Relaxed structures from a DFT study of the reaction O-SiMe3* + OH → O-SiMe2(OH)* + Me (ligand's substitution by a radical; following O-H* + SiMe3(NMe2) → O-SiMe3* + HNMe2; the grafted Si is bonded to one O of the surface) on α-cristobalite SiO2(101) with 4.9 single silanols per nm²

They can include metastable forms and reference structures, such as a clean host or a free molecule. Learned potentials proposed many of the starting structures, and made any amorphous part.

A slab (C3H25O65Si33, net moment 1 μB), relaxed in r2SCAN+rVV10 with the first 40 atoms held:
126
Lattice="12.8567 0 0 -2.0524 12.6918 0 0 0 25" pbc="T T F"
H 7.08 2.814 6
H 3.353 5.987 6
H -0.375 9.16 6
H 8.755 12.333 6
H 1.73 0.184 6.474
H 10.859 3.357 6.474
H 7.132 6.53 6.474
H 3.405 9.703 6.474
O 5.86 1.102 7.332
O 2.133 4.275 7.332
O 11.262 7.448 7.332
O 7.535 10.621 7.332
Si 6.589 2.542 7.355
Si 2.862 5.715 7.355
Si -0.866 8.888 7.355
Si 8.264 12.061 7.355
Si 2.254 0.294 7.843
O 9.266 0.518 7.774
Si 11.383 3.467 7.843
O 5.539 3.691 7.774
Si 7.656 6.64 7.843
O 1.812 6.864 7.774
Si 3.929 9.813 7.843
O 10.942 10.037 7.774
O 0 2.816 7.898
O 9.129 5.989 7.898
O 5.402 9.162 7.898
O 1.675 12.335 7.898
Si 5.232 0.017 8.345
O 2.383 1.84 8.29
Si 1.505 3.19 8.345
O 11.512 5.013 8.29
Si 10.634 6.363 8.345
O 7.785 8.186 8.29
Si 6.907 9.536 8.345
O 4.058 11.358 8.29
O 7.806 2.577 8.414
O 4.078 5.75 8.414
O 0.351 8.923 8.414
O 9.48 12.096 8.414
Si 10.775 11.238 8.848
Si 9.109 1.721 8.85
O 10.409 2.678 8.862
Si 5.378 4.891 8.853
O 6.679 5.849 8.863
Si 1.648 8.065 8.854
O 2.953 9.019 8.866
O -0.773 12.187 8.867
O 5.241 0.632 9.836
O 1.554 3.834 9.821
O 10.677 7.015 9.817
O 6.901 10.163 9.836
O 5.2 4.304 10.347
O 10.527 10.669 10.338
O 8.951 1.151 10.352
O 1.44 7.499 10.354
O 0.163 2.106 11.216
O 9.21 5.34 11.196
Si 4.622 0.396 11.305
Si 0.899 3.548 11.26
Si 10.008 6.747 11.253
O 5.484 8.536 11.331
Si 6.282 9.945 11.31
O 1.813 11.653 11.331
O 3.588 1.591 11.648
O -0.16 4.72 11.595
O 8.996 7.949 11.605
O 5.303 11.167 11.692
Si 9.455 1.381 11.875
Si 5.694 4.52 11.876
Si 1.934 7.653 11.888
Si 11.072 10.831 11.85
O -0.316 10.175 11.956
O 10.924 0.76 12.123
O 7.169 3.91 12.115
O 3.409 7.036 12.073
O 9.579 2.951 12.237
O 5.802 6.087 12.241
Si 8.711 4.306 12.346
O 2.03 9.203 12.341
O -1.629 12.382 12.275
O 5.805 0.467 12.401
Si 12.479 1.089 12.364
O 2.05 3.589 12.395
O 11.169 6.728 12.381
Si 4.936 7.443 12.4
O 7.479 9.947 12.399
Si 1.189 10.579 12.37
Si -0.382 5.845 12.74
O 8.407 0.635 12.838
Si 3.379 2.742 12.772
O 4.657 3.729 12.835
O 0.901 6.828 12.829
Si 8.778 9.064 12.76
O 10.063 10.049 12.846
Si 5.085 12.324 12.807
O -0.133 1.79 13.821
O 8.929 5.011 13.804
O 1.218 11.238 13.837
O 5.019 8.02 13.91
H 0.786 1.793 14.125
H 9.835 4.979 14.143
O 3.034 2.085 14.218
O -0.727 5.109 14.153
H 5.875 8.319 14.237
O 8.478 8.343 14.185
H -0.415 4.201 14.253
H 8.707 7.409 14.262
O 4.87 11.673 14.269
H 3.644 1.425 14.588
H -0.106 8.079 14.778
H 4.155 12.077 14.785
H 11.07 8.887 14.914
C -0.987 8.313 15.356
H 3.328 9.668 15.376
Si 1.519 11.328 15.43
O 4.554 0.011 15.503
H -0.558 12.541 15.931
H 1.839 8.971 16.023
C 2.469 9.863 16.022
H -0.711 10.82 16.303
H 4.725 0.361 16.382
H -1.09 7.917 16.355
C -0.039 11.679 16.356
H 2.834 10.008 17.041
H 0.153 11.886 17.412

A slab (C3H25O65Si33, net moment 1 μB), relaxed in r2SCAN+rVV10 with the first 40 atoms held:
126
Lattice="12.8567 0 0 -2.0524 12.6918 0 0 0 25" pbc="T T F"
H 7.08 2.814 6
H 3.353 5.987 6
H -0.375 9.16 6
H 8.755 12.333 6
H 1.73 0.184 6.474
H 10.859 3.357 6.474
H 7.132 6.53 6.474
H 3.405 9.703 6.474
O 5.86 1.102 7.332
O 2.133 4.275 7.332
O 11.262 7.448 7.332
O 7.535 10.621 7.332
Si 6.589 2.542 7.355
Si 2.862 5.715 7.355
Si -0.866 8.888 7.355
Si 8.264 12.061 7.355
Si 2.254 0.294 7.843
O 9.266 0.518 7.774
Si 11.383 3.467 7.843
O 5.539 3.691 7.774
Si 7.656 6.64 7.843
O 1.812 6.864 7.774
Si 3.929 9.813 7.843
O 10.942 10.037 7.774
O 0 2.816 7.898
O 9.129 5.989 7.898
O 5.402 9.162 7.898
O 1.675 12.335 7.898
Si 5.232 0.017 8.345
O 2.383 1.84 8.29
Si 1.505 3.19 8.345
O 11.512 5.013 8.29
Si 10.634 6.363 8.345
O 7.785 8.186 8.29
Si 6.907 9.536 8.345
O 4.058 11.358 8.29
O 7.806 2.577 8.414
O 4.078 5.75 8.414
O 0.351 8.923 8.414
O 9.48 12.096 8.414
Si 10.774 11.238 8.846
Si 9.109 1.72 8.852
O 10.408 2.677 8.863
Si 5.379 4.893 8.855
O 6.68 5.849 8.863
Si 1.65 8.064 8.854
O 2.953 9.02 8.865
O -0.773 12.186 8.867
O 5.234 0.631 9.84
O 1.54 3.829 9.823
O 10.67 7.009 9.821
O 6.926 10.18 9.824
O 10.514 10.66 10.33
O 8.945 1.143 10.353
O 5.201 4.327 10.358
O 1.459 7.489 10.353
O 0.153 2.112 11.238
O 9.236 5.317 11.216
O 5.495 8.497 11.233
Si 4.608 0.396 11.31
Si 0.896 3.551 11.271
Si 10.012 6.737 11.261
Si 6.279 9.913 11.273
O 1.78 11.666 11.323
O -0.154 4.732 11.611
O 8.983 7.928 11.614
O 3.603 1.604 11.674
O 5.26 11.107 11.651
Si 11.064 10.819 11.84
Si 9.448 1.353 11.88
Si 5.693 4.528 11.89
Si 1.942 7.671 11.888
O -0.33 10.153 11.939
O 10.92 0.741 12.123
O 7.169 3.917 12.119
O 3.423 7.073 12.108
O 9.554 2.916 12.263
O 5.809 6.093 12.279
O 2.039 9.226 12.312
O -1.632 12.37 12.262
O 5.808 0.431 12.399
Si 12.476 1.077 12.374
O 2.054 3.598 12.395
Si 8.715 4.29 12.365
O 11.176 6.746 12.385
Si 4.963 7.463 12.369
O 7.449 9.925 12.388
Si 1.167 10.586 12.367
Si -0.372 5.867 12.747
O 8.4 0.569 12.828
Si 3.376 2.753 12.803
O 4.656 3.746 12.846
O 0.911 6.851 12.832
Si 8.761 9.057 12.754
O 10.042 10.044 12.832
Si 5.078 12.269 12.763
O -0.142 1.748 13.84
O 8.938 4.987 13.821
O 5.149 8.171 13.829
O 1.189 11.214 13.831
H 0.768 1.717 14.173
O 3.025 2.122 14.246
H 9.84 4.941 14.168
O -0.727 5.159 14.171
H 6.041 8.133 14.198
O 8.424 8.355 14.183
O 4.836 11.62 14.24
H -0.336 4.296 14.345
H 8.796 7.482 14.347
H 4.881 10.659 14.31
H 3.655 1.51 14.689
H 11.292 9.197 14.843
H -0.019 8.146 14.872
H 3.349 12.678 15.179
C -0.811 8.658 15.395
Si 1.459 11.531 15.415
O 4.495 0.177 15.466
H -0.98 11.865 15.534
H 2.266 9.195 15.56
C 2.33 10.082 16.191
C -0.136 12.064 16.197
H 1.936 0.443 16.41
H 3.388 10.304 16.352
H -0.875 8.585 16.471
H -0.325 11.542 17.136
H 1.902 9.83 17.163

A slab (C3H25O65Si33, net moment 1 μB), relaxed in r2SCAN+rVV10 with the first 40 atoms held:
126
Lattice="12.8567 0 0 -2.0524 12.6918 0 0 0 25" pbc="T T F"
H 7.08 2.814 6
H 3.353 5.987 6
H -0.375 9.16 6
H 8.755 12.333 6
H 1.73 0.184 6.474
H 10.859 3.357 6.474
H 7.132 6.53 6.474
H 3.405 9.703 6.474
O 5.86 1.102 7.332
O 2.133 4.275 7.332
O 11.262 7.448 7.332
O 7.535 10.621 7.332
Si 6.589 2.542 7.355
Si 2.862 5.715 7.355
Si -0.866 8.888 7.355
Si 8.264 12.061 7.355
Si 2.254 0.294 7.843
O 9.266 0.518 7.774
Si 11.383 3.467 7.843
O 5.539 3.691 7.774
Si 7.656 6.64 7.843
O 1.812 6.864 7.774
Si 3.929 9.813 7.843
O 10.942 10.037 7.774
O 0 2.816 7.898
O 9.129 5.989 7.898
O 5.402 9.162 7.898
O 1.675 12.335 7.898
Si 5.232 0.017 8.345
O 2.383 1.84 8.29
Si 1.505 3.19 8.345
O 11.512 5.013 8.29
Si 10.634 6.363 8.345
O 7.785 8.186 8.29
Si 6.907 9.536 8.345
O 4.058 11.358 8.29
O 7.806 2.577 8.414
O 4.078 5.75 8.414
O 0.351 8.923 8.414
O 9.48 12.096 8.414
Si 9.11 1.721 8.849
Si 1.646 8.064 8.847
O 10.409 2.68 8.861
Si 5.378 4.892 8.854
O 6.679 5.849 8.863
O 2.953 9.016 8.868
Si 10.776 11.238 8.85
O -0.773 12.187 8.866
O 5.262 0.617 9.846
O 1.546 3.836 9.82
O 10.683 7.016 9.816
O 6.895 10.157 9.838
O 8.956 1.151 10.348
O 1.414 7.472 10.332
O 10.538 10.669 10.343
O 5.195 4.323 10.356
O 0.171 2.095 11.212
O 9.206 5.346 11.188
Si 10.008 6.75 11.249
Si 4.641 0.369 11.314
Si 0.898 3.541 11.26
O 5.485 8.529 11.34
Si 6.282 9.944 11.317
O 1.794 11.646 11.307
O 3.615 1.577 11.647
O -0.164 4.706 11.612
O 8.996 7.952 11.594
O 5.294 11.157 11.703
Si 9.454 1.389 11.871
Si 5.691 4.519 11.886
Si 1.92 7.629 11.855
Si 11.076 10.825 11.86
O 3.396 7.004 12.023
O -0.312 10.17 11.976
O 10.921 0.764 12.122
O 7.169 3.914 12.108
O 9.586 2.961 12.226
Si 8.712 4.31 12.339
O 5.795 6.084 12.282
O 2.046 9.181 12.291
O -1.634 12.377 12.286
O 5.788 0.393 12.448
Si 12.477 1.087 12.366
O 2.061 3.584 12.382
O 11.166 6.728 12.38
Si 4.909 7.429 12.377
O 7.48 9.939 12.401
Si 1.205 10.565 12.355
Si -0.388 5.843 12.743
O 8.393 0.662 12.826
Si 3.382 2.729 12.76
O 4.656 3.721 12.84
O 0.898 6.825 12.822
Si 8.78 9.054 12.763
O 10.065 10.038 12.849
Si 5.112 12.306 12.85
O -0.135 1.802 13.814
O 8.924 5.021 13.795
O 1.331 11.169 13.847
O 4.91 8.033 13.896
H 0.78 1.775 14.132
O 3.007 2.064 14.201
H 9.818 4.961 14.158
O -0.734 5.137 14.169
H 8.7 7.378 14.241
O 8.476 8.314 14.176
H -0.406 4.241 14.303
H 5.761 8.274 14.279
O 5.076 11.74 14.343
H 3.524 1.309 14.497
H 4.415 11.087 14.657
H 3.547 9.149 14.773
H 0.68 8.288 14.937
O 3.285 9.958 15.24
Si 1.722 10.491 15.307
H 10.395 11.093 15.269
H -0.476 9.435 15.619
C 0.562 9.096 15.664
H 12.601 0.136 15.938
C 10.655 11.763 16.075
H 2.521 12.585 16.298
C 1.721 11.874 16.528
H 0.765 12.402 16.518
H 0.74 8.677 16.656
H 10.936 11.367 17.039
H 1.895 11.514 17.544

A slab (C2H22O65Si33), relaxed in r2SCAN+rVV10 with the first 40 atoms held:
122
Lattice="12.8567 0 0 -2.0524 12.6918 0 0 0 25" pbc="T T F"
H 7.08 2.814 6
H 3.353 5.987 6
H -0.375 9.16 6
H 8.755 12.333 6
H 1.73 0.184 6.474
H 10.859 3.357 6.474
H 7.132 6.53 6.474
H 3.405 9.703 6.474
O 5.86 1.102 7.332
O 2.133 4.275 7.332
O 11.262 7.448 7.332
O 7.535 10.621 7.332
Si 6.589 2.542 7.355
Si 2.862 5.715 7.355
Si -0.866 8.888 7.355
Si 8.264 12.061 7.355
Si 2.254 0.294 7.843
O 9.266 0.518 7.774
Si 11.383 3.467 7.843
O 5.539 3.691 7.774
Si 7.656 6.64 7.843
O 1.812 6.864 7.774
Si 3.929 9.813 7.843
O 10.942 10.037 7.774
O 0 2.816 7.898
O 9.129 5.989 7.898
O 5.402 9.162 7.898
O 1.675 12.335 7.898
Si 5.232 0.017 8.345
O 2.383 1.84 8.29
Si 1.505 3.19 8.345
O 11.512 5.013 8.29
Si 10.634 6.363 8.345
O 7.785 8.186 8.29
Si 6.907 9.536 8.345
O 4.058 11.358 8.29
O 7.806 2.577 8.414
O 4.078 5.75 8.414
O 0.351 8.923 8.414
O 9.48 12.096 8.414
Si 10.772 11.237 8.847
Si 9.109 1.721 8.852
O 10.409 2.678 8.864
Si 5.378 4.893 8.854
O 6.681 5.848 8.863
Si 1.65 8.065 8.856
O 2.953 9.021 8.864
O -0.774 12.183 8.868
O 5.24 0.627 9.841
O 1.543 3.824 9.827
O 10.678 7.01 9.819
O 6.929 10.179 9.825
O 10.485 10.659 10.325
O 8.949 1.153 10.356
O 5.196 4.329 10.358
O 1.465 7.495 10.358
O 0.166 2.095 11.236
O 9.241 5.306 11.197
O 5.498 8.497 11.236
Si 4.615 0.39 11.311
Si 0.902 3.539 11.275
Si 10.014 6.728 11.254
Si 6.288 9.911 11.275
O 1.785 11.663 11.328
O -0.151 4.715 11.623
O 8.976 7.912 11.603
O 3.612 1.601 11.67
O 5.273 11.107 11.655
Si 11.051 10.8 11.831
Si 9.452 1.359 11.883
Si 5.69 4.529 11.889
Si 1.938 7.676 11.898
O -0.338 10.138 11.874
O 10.923 0.747 12.128
O 7.168 3.919 12.109
O 3.422 7.086 12.126
O 9.554 2.921 12.278
O 5.804 6.093 12.283
O 2.027 9.23 12.33
O -1.643 12.349 12.262
O 5.811 0.424 12.403
Si 12.483 1.065 12.374
O 2.057 3.581 12.403
Si 8.712 4.295 12.355
O 11.173 6.733 12.382
Si 4.965 7.467 12.375
O 7.459 9.918 12.389
Si 1.14 10.581 12.351
Si -0.372 5.859 12.749
O 8.404 0.575 12.829
Si 3.385 2.742 12.804
O 4.659 3.741 12.848
O 0.905 6.847 12.831
Si 8.763 9.033 12.752
O 10.052 10.01 12.833
Si 5.087 12.27 12.763
O -0.126 1.74 13.837
O 8.926 5.019 13.803
O 5.168 8.176 13.834
O 1.074 11.213 13.816
H 0.793 1.741 14.145
O 3.044 2.098 14.246
H 9.822 4.96 14.163
O -0.73 5.163 14.178
H 6.067 8.138 14.188
O 8.415 8.305 14.166
O 4.845 11.622 14.242
H 8.708 7.391 14.267
H 4.974 10.672 14.333
H -0.349 4.296 14.353
H 3.667 1.475 14.676
H 3.37 12.566 15.163
H 3.08 9.563 15.339
Si 1.467 11.441 15.39
O 4.519 0.067 15.457
H 1.589 0.161 15.953
C 2.294 9.907 16.016
H 1.566 9.095 16.093
H -0.842 11.144 16.172
C -0.066 11.9 16.309
H 2.733 10.056 17.004
H 0.129 11.999 17.378

A slab (C2H22O65Si33), relaxed in r2SCAN+rVV10 with the first 40 atoms held:
122
Lattice="12.8567 0 0 -2.0524 12.6918 0 0 0 25" pbc="T T F"
H 7.08 2.814 6
H 3.353 5.987 6
H -0.375 9.16 6
H 8.755 12.333 6
H 1.73 0.184 6.474
H 10.859 3.357 6.474
H 7.132 6.53 6.474
H 3.405 9.703 6.474
O 5.86 1.102 7.332
O 2.133 4.275 7.332
O 11.262 7.448 7.332
O 7.535 10.621 7.332
Si 6.589 2.542 7.355
Si 2.862 5.715 7.355
Si -0.866 8.888 7.355
Si 8.264 12.061 7.355
Si 2.254 0.294 7.843
O 9.266 0.518 7.774
Si 11.383 3.467 7.843
O 5.539 3.691 7.774
Si 7.656 6.64 7.843
O 1.812 6.864 7.774
Si 3.929 9.813 7.843
O 10.942 10.037 7.774
O 0 2.816 7.898
O 9.129 5.989 7.898
O 5.402 9.162 7.898
O 1.675 12.335 7.898
Si 5.232 0.017 8.345
O 2.383 1.84 8.29
Si 1.505 3.19 8.345
O 11.512 5.013 8.29
Si 10.634 6.363 8.345
O 7.785 8.186 8.29
Si 6.907 9.536 8.345
O 4.058 11.358 8.29
O 7.806 2.577 8.414
O 4.078 5.75 8.414
O 0.351 8.923 8.414
O 9.48 12.096 8.414
Si 9.11 1.721 8.849
Si 1.647 8.064 8.847
O 10.409 2.679 8.861
Si 5.378 4.893 8.853
O 6.679 5.85 8.864
O 2.953 9.016 8.868
Si 10.776 11.237 8.851
O -0.773 12.187 8.866
O 5.26 0.618 9.846
O 1.545 3.834 9.821
O 10.682 7.017 9.815
O 6.896 10.161 9.837
O 8.951 1.15 10.346
O 1.417 7.469 10.331
O 10.539 10.665 10.342
O 5.197 4.32 10.354
O 0.175 2.093 11.219
O 9.217 5.341 11.189
Si 4.642 0.371 11.316
Si 0.901 3.539 11.264
Si 10.013 6.749 11.251
O 5.491 8.528 11.335
Si 6.285 9.944 11.317
O 1.796 11.648 11.31
O -0.16 4.704 11.618
O 8.997 7.947 11.602
O 3.619 1.579 11.654
O 5.295 11.153 11.708
Si 9.458 1.383 11.868
Si 5.701 4.517 11.881
Si 1.927 7.627 11.853
Si 11.079 10.82 11.859
O 3.404 7.002 12.02
O -0.308 10.165 11.972
O 10.925 0.753 12.105
O 7.178 3.91 12.1
O 9.594 2.955 12.224
Si 8.721 4.305 12.338
O 5.806 6.083 12.273
O 2.055 9.179 12.285
O -1.627 12.372 12.282
O 5.793 0.396 12.446
Si 12.478 1.079 12.365
O 2.067 3.585 12.384
O 11.175 6.731 12.378
Si 4.918 7.426 12.372
O 7.485 9.941 12.398
Si 1.209 10.56 12.353
Si -0.382 5.845 12.745
O 8.399 0.658 12.826
Si 3.39 2.736 12.763
O 4.667 3.724 12.839
O 0.907 6.825 12.823
Si 8.783 9.055 12.766
O 10.071 10.034 12.848
Si 5.114 12.306 12.85
O -0.15 1.782 13.82
O 8.928 5.012 13.795
O 1.333 11.157 13.847
O 4.924 8.026 13.892
H 0.755 1.743 14.161
O 3.023 2.083 14.211
H 9.821 4.953 14.162
O -0.73 5.148 14.175
O 8.47 8.319 14.179
H -0.391 4.258 14.322
H 8.703 7.387 14.251
H 5.779 8.256 14.275
O 5.071 11.747 14.347
H 3.605 1.4 14.555
H 4.423 11.078 14.651
H 3.555 9.13 14.759
H 0.63 8.318 14.961
O 3.294 9.936 15.23
Si 1.74 10.489 15.305
C 0.553 9.125 15.694
H -0.477 9.49 15.676
H 2.592 12.575 16.263
C 1.782 11.884 16.515
H 0.838 12.434 16.522
H 0.746 8.699 16.68
H 1.969 11.528 17.529

A slab (C2H22O65Si33), relaxed in r2SCAN+rVV10 with the first 40 atoms held:
122
Lattice="12.8567 0 0 -2.0524 12.6918 0 0 0 25" pbc="T T F"
H 7.08 2.814 6
H 3.353 5.987 6
H -0.375 9.16 6
H 8.755 12.333 6
H 1.73 0.184 6.474
H 10.859 3.357 6.474
H 7.132 6.53 6.474
H 3.405 9.703 6.474
O 5.86 1.102 7.332
O 2.133 4.275 7.332
O 11.262 7.448 7.332
O 7.535 10.621 7.332
Si 6.589 2.542 7.355
Si 2.862 5.715 7.355
Si -0.866 8.888 7.355
Si 8.264 12.061 7.355
Si 2.254 0.294 7.843
O 9.266 0.518 7.774
Si 11.383 3.467 7.843
O 5.539 3.691 7.774
Si 7.656 6.64 7.843
O 1.812 6.864 7.774
Si 3.929 9.813 7.843
O 10.942 10.037 7.774
O 0 2.816 7.898
O 9.129 5.989 7.898
O 5.402 9.162 7.898
O 1.675 12.335 7.898
Si 5.232 0.017 8.345
O 2.383 1.84 8.29
Si 1.505 3.19 8.345
O 11.512 5.013 8.29
Si 10.634 6.363 8.345
O 7.785 8.186 8.29
Si 6.907 9.536 8.345
O 4.058 11.358 8.29
O 7.806 2.577 8.414
O 4.078 5.75 8.414
O 0.351 8.923 8.414
O 9.48 12.096 8.414
Si 10.774 11.238 8.847
Si 9.109 1.721 8.851
O 10.409 2.678 8.863
Si 5.378 4.891 8.852
O 6.679 5.848 8.864
Si 1.649 8.064 8.853
O 2.952 9.019 8.865
O -0.773 12.186 8.868
O 5.256 0.649 9.83
O 1.546 3.825 9.827
O 10.682 7.013 9.818
O 6.901 10.161 9.837
O 5.193 4.304 10.346
O 10.511 10.663 10.331
O 8.954 1.153 10.355
O 1.446 7.488 10.35
O 0.162 2.1 11.234
O 9.232 5.32 11.19
Si 4.626 0.388 11.289
Si 0.904 3.539 11.273
Si 10.016 6.736 11.253
O 5.505 8.518 11.332
Si 6.295 9.932 11.317
O 1.818 11.645 11.262
O 3.588 1.573 11.648
O -0.144 4.717 11.625
O 8.99 7.926 11.605
O 5.308 11.143 11.712
Si 11.073 10.812 11.838
Si 9.454 1.37 11.881
Si 5.696 4.508 11.872
Si 1.943 7.655 11.882
O -0.309 10.163 11.904
O 10.923 0.747 12.13
O 7.175 3.899 12.092
O 3.416 7.036 12.078
O 9.58 2.938 12.256
Si 8.714 4.296 12.339
O 5.804 6.07 12.252
O 2.048 9.212 12.309
Si 1.195 10.58 12.308
O -1.631 12.362 12.269
O 5.795 0.437 12.401
Si 12.48 1.071 12.372
O 2.061 3.571 12.404
O 11.174 6.729 12.382
Si 4.946 7.433 12.403
O 7.498 9.937 12.398
Si -0.369 5.86 12.75
O 8.401 0.622 12.839
Si 3.388 2.721 12.776
O 4.668 3.706 12.832
O 0.905 6.852 12.834
Si 8.792 9.043 12.763
O 10.086 10.016 12.841
Si 5.081 12.308 12.817
O -0.127 1.749 13.837
O 8.913 5.015 13.794
O 1.221 11.269 13.761
O 5.036 8.015 13.912
H 0.795 1.757 14.132
O 3.046 2.063 14.224
H 9.81 4.972 14.152
O -0.718 5.159 14.18
H 8.668 7.367 14.23
H 5.898 8.296 14.238
O 8.492 8.314 14.184
H -0.369 4.273 14.325
O 4.866 11.673 14.286
H 3.639 1.392 14.597
H 4.128 12.042 14.795
H 3.3 9.577 15.271
Si 1.461 11.206 15.366
H 1.762 8.791 15.624
O 2.43 12.567 15.589
C 2.371 9.673 15.838
H -0.656 12.343 15.895
H -0.812 10.594 16.04
C -0.149 11.44 16.242
H 4.633 0.152 16.496
H 2.614 9.652 16.903
H -0.028 11.511 17.325

A slab (C2H22O65Si33), relaxed in r2SCAN+rVV10 with the first 40 atoms held:
122
Lattice="12.8567 0 0 -2.0524 12.6918 0 0 0 25" pbc="T T F"
H 7.08 2.814 6
H 3.353 5.987 6
H -0.375 9.16 6
H 8.755 12.333 6
H 1.73 0.184 6.474
H 10.859 3.357 6.474
H 7.132 6.53 6.474
H 3.405 9.703 6.474
O 5.86 1.102 7.332
O 2.133 4.275 7.332
O 11.262 7.448 7.332
O 7.535 10.621 7.332
Si 6.589 2.542 7.355
Si 2.862 5.715 7.355
Si -0.866 8.888 7.355
Si 8.264 12.061 7.355
Si 2.254 0.294 7.843
O 9.266 0.518 7.774
Si 11.383 3.467 7.843
O 5.539 3.691 7.774
Si 7.656 6.64 7.843
O 1.812 6.864 7.774
Si 3.929 9.813 7.843
O 10.942 10.037 7.774
O 0 2.816 7.898
O 9.129 5.989 7.898
O 5.402 9.162 7.898
O 1.675 12.335 7.898
Si 5.232 0.017 8.345
O 2.383 1.84 8.29
Si 1.505 3.19 8.345
O 11.512 5.013 8.29
Si 10.634 6.363 8.345
O 7.785 8.186 8.29
Si 6.907 9.536 8.345
O 4.058 11.358 8.29
O 7.806 2.577 8.414
O 4.078 5.75 8.414
O 0.351 8.923 8.414
O 9.48 12.096 8.414
Si 10.771 11.237 8.844
Si 9.108 1.719 8.855
O 10.409 2.677 8.863
Si 5.379 4.893 8.855
O 6.681 5.848 8.863
Si 1.649 8.065 8.855
O 2.953 9.02 8.865
O -0.774 12.183 8.869
O 5.265 0.626 9.84
O 1.529 3.828 9.826
O 10.679 7.012 9.818
O 6.935 10.18 9.823
O 10.482 10.659 10.324
O 8.945 1.15 10.358
O 5.199 4.334 10.362
O 1.454 7.496 10.354
O 9.248 5.318 11.212
Si 4.647 0.385 11.31
O 0.159 2.107 11.251
Si 0.891 3.553 11.277
Si 10.023 6.737 11.258
O 5.535 8.505 11.265
Si 6.308 9.929 11.283
O 1.805 11.666 11.322
O 3.632 1.599 11.641
O -0.156 4.726 11.642
O 8.991 7.928 11.605
O 5.288 11.123 11.649
Si 11.07 10.812 11.816
Si 9.441 1.357 11.889
Si 5.697 4.533 11.893
Si 1.945 7.674 11.888
O -0.316 10.163 11.856
O 10.915 0.741 12.126
O 7.174 3.924 12.114
O 3.433 7.083 12.083
O 9.559 2.922 12.27
O 5.807 6.093 12.297
O 2.039 9.228 12.319
Si 1.166 10.588 12.345
O -1.641 12.357 12.259
O 5.813 0.406 12.427
Si 12.47 1.068 12.378
O 2.067 3.595 12.388
Si 8.72 4.296 12.362
O 11.186 6.759 12.382
Si 4.966 7.469 12.38
O 7.5 9.949 12.38
O 8.396 0.588 12.844
Si 3.389 2.743 12.76
O 4.66 3.737 12.848
Si -0.367 5.881 12.764
O 0.931 6.839 12.831
Si 8.786 9.049 12.754
O 10.1 10.007 12.849
Si 5.097 12.253 12.802
O 8.934 5.01 13.814
O 5.105 8.162 13.85
O 1.142 11.233 13.825
O -0.144 1.72 13.852
H 0.775 1.735 14.154
O 3.025 2.051 14.192
H 9.832 4.958 14.172
O -0.748 5.198 14.192
H 5.991 8.179 14.232
O 8.46 8.337 14.179
H 8.737 7.419 14.285
H 4.739 10.628 14.287
O 4.947 11.568 14.259
H 3.507 1.251 14.424
H -0.321 4.367 14.421
H -1.308 9.564 14.525
O -0.458 9.373 14.934
Si 0.594 10.587 15.261
H 2.467 9.032 15.513
H -1.057 12.383 15.607
C 2.031 9.822 16.13
C -0.217 11.978 16.179
H 2.808 10.565 16.326
H 2.527 0.106 16.385
H 1.736 9.378 17.082
H -0.608 11.631 17.137
